Relaxed surfaces of PdGa15O17F15 (P2)

Miller indices refer to the conventional cell with roughly a = 6.7 Å, b = 6.6 Å, c = 11.6 Å, beta = 89.8°. A slab's termination, or an adsorbate's site, needn't be the most stable one. Unless it was free, the lattice is the bulk crystal's, which may come from another functional.

A (102) slab (75 F, 75 Ga, 85 O and 5 Pd atoms), relaxed in r2SCAN+rVV10 with the first 96 atoms held:
240
Lattice="6.5221 0 0 0 17.8521 0 0 0 35.9057" pbc="T T F"
Ga 0.004 16.46 13.743
Ga 0.011 7.56 13.783
O 6.501 3.704 14.268
F 3.268 8.283 14.396
O 6.476 12.596 14.382
F 3.281 17.214 14.372
Ga 0.257 1.888 14.559
O 2.123 1.895 14.617
F 4.586 1.881 14.629
O 1.123 6.334 14.629
Ga 3.007 6.334 14.629
F 5.183 6.334 14.629
O 2.123 10.773 14.64
F 4.586 10.787 14.628
O 1.112 15.26 14.629
Ga 3.007 15.26 14.629
F 5.188 15.26 14.629
Ga 0.257 10.78 14.698
O 6.476 0.072 14.876
F 3.268 4.386 14.862
F 3.281 13.306 14.886
O 6.501 8.964 14.989
Ga 0.011 5.108 15.474
Ga 0.004 14.06 15.514
Ga 3.188 1.19 16.011
Ga 3.258 10.16 15.974
O 3.27 6.281 16.49
O 3.272 15.213 16.487
F 6.494 1.937 16.584
F 6.496 10.884 16.634
O 1.935 0 16.837
O 4.443 0 16.837
Pd 6.465 0 16.837
F 1.351 4.442 16.817
O 5.426 4.432 16.809
Ga 3.541 4.453 16.829
F 1.896 8.926 16.837
O 4.356 8.926 16.837
Ga 6.225 8.926 16.837
Ga 3.541 13.4 16.845
F 1.351 13.41 16.858
O 5.426 13.42 16.865
F 6.496 6.968 17.04
F 6.494 15.916 17.091
O 3.272 2.639 17.187
O 3.27 11.571 17.184
Ga 3.258 7.692 17.7
Ga 3.188 16.663 17.663
Ga 0.004 3.792 18.16
Ga 0.011 12.744 18.2
O 6.501 8.888 18.686
F 3.281 4.546 18.789
F 3.268 13.466 18.813
O 6.476 17.78 18.799
O 1.112 2.592 19.046
Ga 3.007 2.592 19.046
F 5.188 2.592 19.046
Ga 0.257 7.072 18.976
O 2.123 7.079 19.034
F 4.586 7.065 19.046
O 1.123 11.518 19.046
Ga 3.007 11.518 19.046
F 5.183 11.518 19.046
F 4.586 15.971 19.046
Ga 0.257 15.964 19.115
O 2.123 15.957 19.058
F 3.281 0.638 19.303
O 6.476 5.256 19.293
F 3.268 9.569 19.279
O 6.501 14.148 19.406
Ga 0.004 1.392 19.931
Ga 0.011 10.292 19.891
Ga 3.188 6.373 20.428
Ga 3.258 15.343 20.392
O 3.272 2.545 20.904
O 3.27 11.465 20.907
F 6.494 7.12 21.001
F 6.496 16.068 21.051
F 1.351 9.626 21.234
Ga 3.541 9.636 21.246
O 5.426 9.616 21.227
F 1.351 0.742 21.275
Ga 3.541 0.731 21.262
O 5.426 0.751 21.282
O 1.935 5.184 21.254
O 4.443 5.184 21.254
Pd 6.465 5.184 21.254
F 1.896 14.11 21.254
O 4.356 14.11 21.254
Ga 6.225 14.11 21.254
F 6.494 3.247 21.508
F 6.496 12.152 21.457
O 3.272 7.822 21.605
O 3.27 16.755 21.601
Ga 3.188 3.994 22.08
Ga 3.258 12.876 22.117
F 6.094 17.542 6.758
O 3.562 13.395 7.379
O 3.667 4.518 7.454
O 4.894 7.41 7.617
F 1.755 16.498 7.692
F 0.219 9.375 7.825
O 5.708 2.286 7.884
O 2.174 7.084 7.918
O 5.469 11.523 7.874
Ga 4.066 2.891 8.003
Pd 0.203 7.482 8.004
Ga 3.68 11.717 8.009
Ga 6.25 16.36 8.024
F 0.077 14.512 8.135
O 4.358 16.058 8.075
F 1.638 11.911 8.183
Ga 3.234 17.404 8.236
F 0.202 5.479 8.298
O 3.092 1.293 8.392
F 1.574 3.425 8.425
Ga 2.385 5.264 8.42
Ga 3.523 8.212 8.382
O 3.18 9.958 8.515
Ga 3.513 14.517 8.712
Ga 0.181 11.255 9.116
Ga 0.201 2.507 9.303
O 0.099 16.368 9.844
F 3.577 3.135 10.039
O 0.106 7.457 9.953
F 3.474 12.036 10.029
Ga 0.4 14.5 10.052
O 2.269 14.507 10.088
F 5.097 0.936 10.226
O 2.039 5.433 10.233
F 3.094 17.198 10.241
O 1.117 1.208 10.252
Ga 0.126 5.604 10.342
F 5.154 9.956 10.26
O 1.118 10.157 10.329
F 4.705 14.475 10.255
Ga 2.984 1.375 10.353
F 4.663 5.727 10.363
F 3.278 8.135 10.393
Ga 2.971 10.246 10.377
O 0.029 12.705 10.396
O 6.369 3.773 10.586
Ga 6.508 17.789 11.04
Ga 6.506 8.951 11.116
Ga 3.305 5.021 11.514
Ga 3.245 13.862 11.593
O 3.282 1.115 12.149
F 0.099 14.592 12.101
O 3.31 10.022 12.165
F 0.024 5.685 12.267
F 1.884 3.665 12.379
Ga 6.208 3.723 12.428
Ga 3.549 8.208 12.449
O 5.428 8.175 12.422
O 1.984 12.643 12.372
Pd 6.507 12.662 12.379
O 5.415 17.059 12.38
F 1.344 17.151 12.407
O 4.342 3.802 12.485
F 1.349 8.254 12.456
O 4.483 12.707 12.468
Ga 3.543 17.151 12.452
F 6.451 1.769 12.642
F 6.474 10.722 12.696
O 3.241 15.334 12.748
O 3.227 6.4 12.758
Ga 3.252 2.578 13.333
Ga 3.222 11.518 13.296
Ga 0.005 0.039 22.621
Ga 6.516 8.94 22.577
O 6.471 14.061 23.111
F 3.247 0.804 23.243
O 6.44 5.095 23.223
F 3.239 9.74 23.23
F 4.573 3.224 23.394
O 1.136 7.743 23.435
F 4.576 12.164 23.396
Ga 0.253 12.255 23.392
O 2.117 12.272 23.449
O 1.157 16.663 23.426
Ga 0.249 3.284 23.549
O 2.111 3.313 23.472
Ga 3.023 7.783 23.455
F 5.202 7.797 23.497
Ga 3.031 16.706 23.452
F 5.204 16.712 23.485
F 3.383 14.762 23.639
F 3.386 5.851 23.677
O 6.498 10.434 23.69
O 6.501 1.458 23.827
Ga 0.129 6.514 24.398
Ga 0.148 15.416 24.365
Ga 3.27 2.667 24.758
Ga 3.199 11.519 24.789
O 3.234 7.717 25.329
O 3.27 16.607 25.318
F 6.293 3.372 25.447
F 6.319 12.309 25.4
F 1.496 14.658 25.529
Ga 6.067 1.433 25.646
F 1.469 5.764 25.573
Ga 3.691 5.933 25.596
Pd 6.368 10.385 25.648
Ga 3.718 14.809 25.558
O 4.225 1.369 25.707
O 4.364 10.275 25.668
F 0.11 17.389 25.746
F 1.772 1.918 25.797
O 5.558 6.006 25.801
F 0.084 8.456 25.821
O 1.833 10.642 25.821
O 5.586 14.879 25.767
O 3.539 4.098 25.898
O 3.562 12.984 25.879
Ga 3.457 8.952 26.67
Ga 3.471 17.809 26.675
Ga 0.111 5.307 27.25
Ga 0.159 14.227 27.238
O 6.348 1.356 27.527
F 3.285 6.078 27.545
F 3.313 14.998 27.507
Ga 3.293 4.234 27.717
F 4.809 8.284 27.736
O 6.364 10.301 27.658
Ga 1.583 11.004 27.726
Ga 3.33 13.153 27.699
F 4.815 17.183 27.738
Ga 0.322 17.323 27.669
O 2.095 0.293 27.817
Ga 1.489 2.106 27.75
O 1.387 3.972 27.793
Ga 0.325 8.399 27.804
O 1.428 12.891 27.793
O 2.12 9.158 27.936
F 5.154 4.381 28.131
F 5.189 13.325 28.117
O 0.545 15.67 28.222
O 0.495 6.718 28.282
F 3.267 2.541 28.506
F 3.342 11.455 28.48
